Relaxed structures: BeCu2SiSe4

In BeCu2SiSe4, one Se atom in 16 was replaced by S, As or Sb. All runs used one cell of 32 atoms, in which the atoms and the lattice relaxed.

BeCu2SiSe4 (I-42m), relaxed in BEEF-vdW (VASP):
{"group": "I-42m", "cell": {"a": 5.372, "c": 11.436}, "sites": [["Be", "2a", 0, 0, 0], ["Cu", "4d", 0, 0.5, 0.25], ["Se", "8i", 0.2465, 0.2465, 0.1171], ["Si", "2b", 0, 0, 0.5]]}

BeCu2SiSe4 (I-42m), relaxed in r2SCAN+SOC (our DFT code):
{"group": "I-42m", "cell": {"a": 5.315, "c": 11.167}, "sites": [["Be", "2a", 0, 0, 0], ["Cu", "4d", 0, 0.5, 0.25], ["Se", "8i", 0.247, 0.247, 0.1187], ["Si", "2b", 0, 0, 0.5]]}

S substituting for Se in BeCu2SiSe4 (I-42m), 1 in 16, relaxed in r2SCAN (our DFT code):
32
Lattice="5.288 -5.288 0.0014 5.3018 5.3018 0 5.2964 0.0054 11.1316" pbc="T T T"
Be 5.29 0.011 0.006
Si 2.652 2.65 0.002
Se 6.598 -1.296 1.325
Se 3.987 1.315 1.346
Se 9.284 1.32 1.295
Se 6.604 4 1.327
Cu 5.281 -2.645 2.777
Cu 2.639 0 2.809
Cu 7.946 0.021 2.777
Cu 5.302 2.663 2.809
Se 6.613 -3.939 4.27
Se 3.951 -1.349 4.27
Se 9.241 -1.311 4.27
Se 6.65 1.35 4.27
Be 7.93 -2.629 5.584
Si 5.299 0.003 5.578
Si 10.564 0.04 5.603
Be 7.998 2.606 5.617
S 9.276 1.328 6.829
Se 9.243 -3.941 6.898
Se 6.63 -1.328 6.921
Se 11.924 -1.32 6.904
Cu 8.032 0.094 8.256
Cu 10.51 2.572 8.256
Cu 10.587 -2.635 8.363
Cu 13.238 0.017 8.363
Se 9.275 -1.275 9.799
Se 6.633 1.306 9.792
Se 11.879 1.329 9.799
Se 9.298 3.971 9.792
Si 7.929 -2.627 11.114
Be 5.306 -0.004 11.108

S substituting for Se in BeCu2SiSe4 (I-42m), 1 in 16, relaxed in PBEsol (our DFT code):
32
Lattice="5.2694 -5.2694 0.0015 5.2835 5.2835 0 5.278 0.0055 10.9997" pbc="T T T"
Be 5.271 0.013 0.007
Si 2.643 2.641 0.002
Se 6.565 -1.281 1.325
Se 3.981 1.302 1.348
Se 9.262 1.305 1.291
Se 6.572 3.995 1.328
Cu 5.261 -2.635 2.743
Cu 7.919 0.023 2.743
Cu 2.629 0 2.777
Cu 5.284 2.654 2.777
Se 6.598 -3.915 4.204
Se 3.927 -1.355 4.206
Se 9.199 -1.314 4.204
Se 6.638 1.357 4.206
Be 7.902 -2.619 5.518
Si 5.28 0.003 5.51
Si 10.528 0.039 5.537
Be 7.972 2.595 5.556
Se 9.202 -3.918 6.83
Se 11.892 -1.325 6.837
S 9.235 1.332 6.765
Se 6.615 -1.332 6.854
Cu 8.002 0.092 8.153
Cu 10.475 2.565 8.153
Cu 10.55 -2.626 8.265
Cu 13.193 0.017 8.265
Se 9.25 -1.259 9.668
Se 6.604 1.29 9.66
Se 11.826 1.317 9.668
Se 9.277 3.963 9.66
Si 7.901 -2.617 10.982
Be 5.289 -0.006 10.974

S substituting for Se in BeCu2SiSe4 (I-42m), 1 in 16, relaxed in BEEF-vdW (VASP):
32
Lattice="5.3428 -5.3428 0.0015 5.3586 5.3586 0 5.3522 0.0064 11.397" pbc="T T T"
Be 5.345 0.013 0.006
Si 2.681 2.677 0.001
Se 6.664 -1.305 1.337
Se 9.386 1.331 1.305
Se 6.671 4.046 1.342
Se 4.032 1.326 1.361
Cu 5.334 -2.671 2.839
Cu 8.029 0.025 2.839
Cu 2.664 0.001 2.88
Cu 5.358 2.694 2.88
Se 6.683 -3.974 4.391
Se 3.99 -1.366 4.391
Se 9.332 -1.324 4.391
Se 6.725 1.369 4.391
Be 8.013 -2.655 5.72
Si 5.354 0.004 5.713
Si 10.675 0.042 5.736
Be 8.086 2.631 5.751
Se 9.337 -3.978 7.048
S 9.373 1.344 6.964
Se 6.702 -1.344 7.069
Se 12.052 -1.335 7.054
Cu 8.12 0.1 8.445
Cu 10.617 2.597 8.445
Cu 10.699 -2.66 8.569
Cu 13.377 0.018 8.569
Se 6.703 1.314 10.043
Se 9.403 4.014 10.043
Se 9.374 -1.281 10.051
Se 11.998 1.343 10.051
Si 8.012 -2.653 11.378
Be 5.364 -0.005 11.372

S substituting for Se in BeCu2SiSe4 (I-42m), 1 in 16, relaxed in HSE06 (our DFT code):
32
Lattice="5.2759 -5.2759 0.0016 5.2908 5.2908 0 5.285 0.0058 11.2911" pbc="T T T"
Be 5.279 0.012 0.006
Si 2.647 2.644 0.001
Se 6.586 -1.295 1.32
Se 3.977 1.314 1.338
Se 9.262 1.32 1.29
Se 6.591 3.99 1.32
Cu 5.27 -2.638 2.817
Cu 2.633 -0.001 2.847
Cu 7.929 0.021 2.817
Cu 5.291 2.658 2.847
Se 6.597 -3.932 4.355
Se 3.946 -1.342 4.355
Se 9.222 -1.306 4.355
Se 6.633 1.345 4.355
Be 7.913 -2.622 5.665
Si 5.287 0.004 5.659
Si 10.541 0.04 5.68
Be 7.979 2.602 5.693
S 9.258 1.323 6.898
Se 9.224 -3.934 6.974
Se 6.613 -1.323 6.996
Se 11.894 -1.313 6.979
Cu 8.011 0.091 8.38
Cu 10.49 2.57 8.38
Cu 10.564 -2.627 8.483
Cu 13.209 0.017 8.483
Se 9.253 -1.274 9.966
Se 6.62 1.305 9.958
Se 11.856 1.329 9.966
Se 9.276 3.962 9.958
Si 7.912 -2.621 11.274
Be 5.294 -0.003 11.267

As substituting for Se in BeCu2SiSe4 (I-42m), 1 in 16, relaxed in r2SCAN (our DFT code):
32
Lattice="5.3161 -5.3161 0.0005 5.2809 5.2809 0 5.299 -0.0181 11.2232" pbc="T T T"
Be 10.596 -0.034 0.022
Si 7.95 2.612 0.016
Se 6.612 -1.331 1.318
Se 3.988 1.293 1.31
Se 6.601 3.961 1.338
Se 9.288 1.274 1.358
Cu 5.331 -2.667 2.828
Cu 7.948 -0.05 2.828
Cu 2.657 0.001 2.809
Cu 5.28 2.624 2.809
Se 6.666 -3.987 4.281
Se 9.268 -1.385 4.281
Se 3.967 -1.349 4.263
Se 6.63 1.314 4.263
Be 7.97 -2.689 5.593
Si 5.292 -0.011 5.601
Be 7.941 2.621 5.618
Si 10.55 0.012 5.664
Se 9.276 -3.995 6.945
Se 11.94 -1.378 6.913
Se 6.648 -1.367 6.957
As 9.2 1.362 6.967
Cu 10.626 -2.674 8.415
Cu 13.236 -0.064 8.415
Cu 7.977 -0.003 8.388
Cu 10.565 2.584 8.388
Se 9.289 -1.349 9.886
Se 6.593 1.277 9.897
Se 11.911 1.273 9.886
Se 9.284 3.969 9.897
Be 10.599 -0.038 11.206
Si 7.94 2.622 11.217

As substituting for Se in BeCu2SiSe4 (I-42m), 1 in 16, relaxed in PBEsol (our DFT code):
32
Lattice="5.295 -5.295 0.0012 5.2558 5.2558 0 5.2766 -0.0208 11.1082" pbc="T T T"
Be 10.549 -0.037 0.025
Si 7.917 2.595 0.017
Se 6.574 -1.319 1.319
Se 3.98 1.276 1.308
Se 6.562 3.95 1.337
Se 9.258 1.254 1.362
Cu 5.311 -2.658 2.799
Cu 7.914 -0.056 2.799
Cu 2.646 0 2.777
Cu 5.256 2.61 2.777
Se 6.648 -3.966 4.225
Se 3.94 -1.354 4.202
Se 9.221 -1.393 4.225
Se 6.61 1.315 4.202
Be 7.935 -2.68 5.539
Si 5.269 -0.013 5.545
Be 7.899 2.612 5.55
Si 10.501 0.011 5.609
Se 9.227 -3.972 6.889
Se 6.63 -1.374 6.897
Se 11.898 -1.386 6.852
As 9.147 1.365 6.91
Cu 10.582 -2.668 8.328
Cu 13.18 -0.071 8.328
Cu 7.936 -0.013 8.32
Cu 10.525 2.576 8.32
Se 9.261 -1.341 9.768
Se 6.552 1.26 9.78
Se 11.852 1.25 9.768
Se 9.252 3.959 9.78
Be 10.555 -0.043 11.09
Si 7.905 2.606 11.101

As substituting for Se in BeCu2SiSe4 (I-42m), 1 in 16, relaxed in BEEF-vdW (VASP):
32
Lattice="5.376 -5.376 0.0023 5.3362 5.3362 0 5.3585 -0.0223 11.4942" pbc="T T T"
Be 10.71 -0.038 0.022
Si 8.035 2.637 0.019
Se 6.682 -1.345 1.335
Se 4.034 1.302 1.324
Se 9.392 1.28 1.373
Se 6.667 4.006 1.353
Cu 5.392 -2.7 2.9
Cu 8.036 -0.056 2.9
Cu 2.685 0.003 2.877
Cu 5.333 2.651 2.877
Se 6.745 -4.03 4.406
Se 4.006 -1.366 4.384
Se 9.366 -1.408 4.406
Se 6.702 1.33 4.384
Be 8.057 -2.721 5.73
Si 5.349 -0.013 5.737
Be 8.022 2.651 5.749
Si 10.666 0.007 5.8
Se 9.375 -4.039 7.097
Se 6.724 -1.387 7.108
Se 12.074 -1.401 7.062
As 9.293 1.38 7.115
Cu 10.749 -2.708 8.619
Cu 13.38 -0.077 8.619
Cu 8.08 -0.005 8.59
Cu 10.677 2.593 8.59
Se 9.397 -1.367 10.146
Se 12.04 1.275 10.146
Se 6.665 1.282 10.153
Se 9.39 4.007 10.153
Be 10.717 -0.045 11.479
Si 8.027 2.645 11.489

As substituting for Se in BeCu2SiSe4 (I-42m), 1 in 16, relaxed in HSE06 (our DFT code):
32
Lattice="5.3136 -5.3136 -0.0001 5.2524 5.2524 0 5.2829 -0.0305 11.3914" pbc="T T T"
Be 10.565 -0.06 0.02
Si 7.918 2.587 0.018
Se 6.6 -1.347 1.311
Se 3.971 1.282 1.303
Se 9.254 1.251 1.345
Se 6.574 3.931 1.329
Cu 5.321 -2.672 2.873
Cu 7.924 -0.068 2.873
Cu 2.65 -0.004 2.854
Cu 5.256 2.602 2.854
Se 6.655 -3.992 4.366
Se 3.958 -1.354 4.353
Se 9.244 -1.402 4.366
Se 6.607 1.294 4.353
Be 7.959 -2.707 5.673
Si 5.271 -0.019 5.683
Si 10.531 -0.026 5.737
Be 7.899 2.606 5.697
Se 9.26 -4.008 7.022
Se 6.628 -1.376 7.032
Se 11.905 -1.401 6.992
As 9.169 1.335 7.035
Cu 10.601 -2.691 8.546
Cu 13.196 -0.097 8.546
Cu 7.958 -0.02 8.528
Cu 10.525 2.547 8.528
Se 9.267 -1.369 10.06
Se 11.873 1.238 10.06
Se 6.573 1.261 10.068
Se 9.244 3.932 10.068
Be 10.569 -0.064 11.379
Si 7.91 2.595 11.39

Sb substituting for Se in BeCu2SiSe4 (I-42m), 1 in 16, relaxed in r2SCAN (our DFT code):
32
Lattice="5.3676 -5.3676 -0.0048 5.2899 5.2899 0 5.3237 -0.0338 11.2714" pbc="T T T"
Si 8.003 2.577 0.044
Be 10.641 -0.061 0.058
Se 6.659 -1.369 1.308
Se 4.007 1.283 1.277
Se 6.632 3.947 1.334
Se 9.335 1.245 1.402
Cu 5.386 -2.692 2.849
Cu 7.982 -0.096 2.849
Cu 2.686 -0.006 2.786
Cu 5.296 2.604 2.786
Se 3.996 -1.356 4.248
Se 6.645 1.294 4.248
Se 6.744 -4.046 4.255
Se 9.336 -1.455 4.255
Be 8.047 -2.757 5.58
Si 10.651 -0.071 5.625
Si 5.308 -0.018 5.605
Be 7.906 2.673 5.571
Se 6.692 -1.402 6.925
Se 12.015 -1.436 6.911
Se 9.346 -4.056 6.955
Sb 9.22 1.36 7.105
Cu 10.691 -2.724 8.434
Cu 13.303 -0.112 8.434
Cu 7.872 -0.16 8.556
Cu 10.74 2.708 8.556
Se 9.346 -1.418 9.938
Se 11.997 1.234 9.938
Se 6.577 1.278 9.966
Se 9.302 4.003 9.966
Be 10.658 -0.078 11.237
Si 7.967 2.613 11.266

Sb substituting for Se in BeCu2SiSe4 (I-42m), 1 in 16, relaxed in PBEsol (our DFT code):
32
Lattice="5.3422 -5.3422 -0.0049 5.2644 5.2644 0 5.2981 -0.0337 11.1543" pbc="T T T"
Si 7.969 2.56 0.043
Be 10.588 -0.059 0.063
Se 6.618 -1.353 1.307
Se 4 1.265 1.273
Se 6.591 3.938 1.33
Se 9.3 1.228 1.411
Cu 5.366 -2.68 2.82
Cu 7.944 -0.102 2.82
Cu 2.674 -0.008 2.752
Cu 5.273 2.591 2.752
Se 6.724 -4.021 4.198
Se 9.286 -1.46 4.198
Se 3.969 -1.359 4.186
Se 6.624 1.296 4.186
Be 8.007 -2.743 5.526
Si 5.283 -0.018 5.549
Be 7.867 2.662 5.5
Si 10.592 -0.063 5.569
Se 11.967 -1.438 6.849
Se 9.292 -4.027 6.9
Se 6.671 -1.406 6.862
Sb 9.163 1.365 7.05
Cu 10.642 -2.71 8.342
Cu 13.239 -0.113 8.342
Cu 7.824 -0.165 8.486
Cu 10.694 2.705 8.486
Se 9.312 -1.404 9.815
Se 11.933 1.217 9.815
Se 6.529 1.265 9.849
Se 9.264 4 9.849
Be 10.609 -0.08 11.116
Si 7.93 2.599 11.146

Sb substituting for Se in BeCu2SiSe4 (I-42m), 1 in 16, relaxed in BEEF-vdW (VASP):
32
Lattice="5.4319 -5.4319 -0.002 5.3442 5.3442 0 5.386 -0.0418 11.5394" pbc="T T T"
Si 8.09 2.599 0.047
Be 10.759 -0.071 0.056
Se 6.731 -1.387 1.326
Se 4.053 1.291 1.293
Se 6.698 3.99 1.347
Se 9.442 1.246 1.415
Cu 5.45 -2.731 2.921
Cu 8.075 -0.106 2.921
Cu 2.715 -0.009 2.854
Cu 5.353 2.629 2.854
Se 6.827 -4.095 4.379
Se 9.439 -1.482 4.379
Se 4.038 -1.378 4.367
Se 6.722 1.306 4.367
Be 8.141 -2.796 5.713
Si 5.367 -0.023 5.738
Be 7.988 2.7 5.702
Si 10.771 -0.082 5.763
Se 9.451 -4.107 7.103
Se 12.154 -1.465 7.054
Se 6.771 -1.427 7.076
Sb 9.314 1.374 7.254
Cu 10.819 -2.765 8.635
Cu 13.453 -0.13 8.635
Cu 7.978 -0.168 8.761
Cu 10.856 2.711 8.761
Se 9.461 -1.442 10.196
Se 12.13 1.228 10.196
Se 6.652 1.282 10.219
Se 9.407 4.037 10.219
Si 13.488 -2.8 11.535
Be 10.78 -0.092 11.509

Sb substituting for Se in BeCu2SiSe4 (I-42m), 1 in 16, relaxed in r2SCAN+SOC (our DFT code):
32
Lattice="5.3727 -5.3727 -0.0045 5.2872 5.2872 0 5.3253 -0.0381 11.2666" pbc="T T T"
Si 8.003 2.572 0.045
Be 10.644 -0.07 0.057
Se 6.661 -1.374 1.308
Se 4.007 1.28 1.279
Se 6.631 3.943 1.333
Se 9.336 1.238 1.399
Cu 5.389 -2.697 2.847
Cu 7.984 -0.102 2.847
Cu 2.686 -0.009 2.786
Cu 5.296 2.602 2.786
Se 3.997 -1.36 4.246
Se 6.647 1.29 4.246
Se 6.747 -4.052 4.254
Se 9.339 -1.46 4.254
Be 8.053 -2.766 5.575
Si 10.656 -0.081 5.625
Si 5.309 -0.022 5.6
Be 7.904 2.67 5.572
Se 6.696 -1.408 6.919
Se 12.019 -1.445 6.91
Se 9.352 -4.065 6.951
Sb 9.221 1.353 7.099
Cu 10.694 -2.733 8.432
Cu 13.308 -0.12 8.432
Cu 7.871 -0.169 8.553
Cu 10.744 2.703 8.553
Se 9.349 -1.424 9.933
Se 11.999 1.225 9.933
Se 6.579 1.274 9.961
Se 9.301 3.996 9.961
Be 10.661 -0.086 11.233
Si 7.968 2.607 11.263

Sb substituting for Se in BeCu2SiSe4 (I-42m), 1 in 16, relaxed in HSE06 (our DFT code):
32
Lattice="5.3731 -5.3731 -0.0033 5.2537 5.2537 0 5.31 -0.0563 11.4367" pbc="T T T"
Si 7.998 -2.745 -0.003
Si 7.967 2.54 0.047
Be 10.612 -0.105 0.054
Se 6.648 -1.395 1.3
Se 3.985 1.269 1.274
Se 6.6 3.907 1.324
Se 9.299 1.208 1.387
Cu 2.677 -0.015 2.835
Cu 5.269 2.576 2.835
Cu 5.382 -2.706 2.891
Cu 7.96 -0.128 2.891
Se 6.735 -4.061 4.344
Se 9.315 -1.481 4.344
Se 3.99 -1.37 4.335
Se 6.623 1.264 4.335
Be 8.044 -2.791 5.656
Si 10.632 -0.125 5.708
Si 5.288 -0.034 5.679
Be 7.87 2.637 5.657
Se 9.34 -4.086 7.028
Se 11.986 -1.479 6.984
Se 6.674 -1.42 6.998
Sb 9.19 1.317 7.175
Cu 10.673 -2.758 8.562
Cu 13.265 -0.165 8.562
Cu 7.841 -0.203 8.697
Cu 10.711 2.666 8.697
Se 9.329 -1.452 10.11
Se 11.959 1.179 10.11
Se 6.558 1.252 10.132
Se 9.255 3.949 10.132
Be 10.628 -0.121 11.409
